Relaxed structures: Fm-3m Pt(100) on Pm-3m CsCl(110)

6 cells of Pt(100) on 2 of CsCl(110), with [011] along [1-10]; the film is strained by +4.0% and −2.0% in the plane and −1.8% along its normal. The learned potential PET-MAD placed the film on the substrate, for up to three pairs of terminations. DFT then relaxed up to 6 Å on each side of the interface, with the rest of the substrate held and the rest of the film rigid, and the same atoms of each slab alone.

The interface (Cl14Cs14Pt36), relaxed in r2SCAN+rVV10:
64
Lattice="0 5.7877 0 -8.185 0 0 0 0 43.2" pbc="T T F"
Cs -8.181 -0.001 6.704
Cs -4.089 -0.001 6.704
Cl -6.138 2.89 6.725
Cl -2.046 2.89 6.725
Cl -6.141 0.001 9.571
Cl -2.049 0.001 9.571
Cs -8.177 2.9 9.592
Cs -4.085 2.9 9.592
Cs -4.092 0 12.503
Cs 0 0 12.503
Cl -6.139 2.894 12.503
Cl -2.046 2.894 12.503
Cl -6.139 0 15.397
Cl -2.046 0 15.397
Cs -4.092 2.894 15.397
Cs 0 2.894 15.397
Cs -4.092 0 18.291
Cs 0 0 18.291
Cl -6.139 2.894 18.291
Cl -2.046 2.894 18.291
Cl -6.143 0.016 21.132
Cl -2.03 0.016 21.132
Cs -8.178 2.91 21.222
Cs -4.086 2.913 21.211
Cs -8.175 0.019 23.992
Cs -4.081 0.04 23.978
Cl -6.016 2.933 24.264
Cl -2.141 2.931 24.264
Pt -5.46 3.075 26.71
Pt -2.682 3.091 26.708
Pt -5.457 0.149 27.011
Pt -2.684 0.152 27.01
Pt -8.164 3.033 27.008
Pt -8.162 0.146 27.081
Pt -4.07 1.651 28.785
Pt -4.069 4.378 28.759
Pt -6.773 1.622 28.877
Pt -1.368 1.624 28.875
Pt -6.775 4.441 28.875
Pt -1.365 4.442 28.876
Pt -5.416 0.126 30.729
Pt -2.724 0.127 30.728
Pt -8.162 0.13 30.773
Pt -8.162 3.024 30.78
Pt -5.422 3.023 30.777
Pt -2.717 3.024 30.777
Pt -6.798 1.577 32.672
Pt -4.07 1.577 32.672
Pt -1.341 1.577 32.672
Pt -6.798 4.471 32.672
Pt -4.07 4.471 32.672
Pt -1.341 4.471 32.672
Pt -8.161 0.131 34.597
Pt -5.433 0.131 34.597
Pt -2.704 0.131 34.597
Pt -8.161 3.024 34.597
Pt -5.433 3.024 34.597
Pt -2.704 3.024 34.597
Pt -6.795 1.58 36.476
Pt -4.067 1.58 36.476
Pt -1.339 1.58 36.476
Pt -6.795 4.473 36.476
Pt -4.067 4.473 36.476
Pt -1.339 4.473 36.476

The strained slab of Fm-3m Pt(100) alone (Pt36), relaxed in r2SCAN+rVV10:
36
Lattice="0 5.7877 0 -8.185 0 0 0 0 23.04" pbc="T T F"
Pt -8.158 0.141 6.763
Pt -5.43 0.14 6.763
Pt -2.701 0.14 6.763
Pt -8.158 3.032 6.763
Pt -5.43 3.033 6.763
Pt -2.701 3.033 6.763
Pt -4.065 1.586 8.65
Pt -6.794 4.48 8.649
Pt -4.066 4.48 8.649
Pt -1.337 4.48 8.649
Pt -6.794 1.586 8.65
Pt -1.337 1.586 8.65
Pt -8.159 0.138 10.563
Pt -5.43 0.138 10.563
Pt -2.702 0.138 10.563
Pt -8.159 3.032 10.563
Pt -5.43 3.032 10.563
Pt -2.702 3.032 10.563
Pt -6.795 1.585 12.481
Pt -4.066 1.585 12.481
Pt -1.338 1.585 12.481
Pt -6.795 4.478 12.481
Pt -4.066 4.478 12.481
Pt -1.338 4.478 12.481
Pt -8.158 0.138 14.406
Pt -5.429 0.138 14.406
Pt -2.701 0.138 14.406
Pt -8.158 3.032 14.406
Pt -5.429 3.032 14.406
Pt -2.701 3.032 14.406
Pt -6.792 1.587 16.285
Pt -4.064 1.587 16.285
Pt -1.335 1.587 16.285
Pt -6.792 4.481 16.285
Pt -4.064 4.481 16.285
Pt -1.335 4.481 16.285
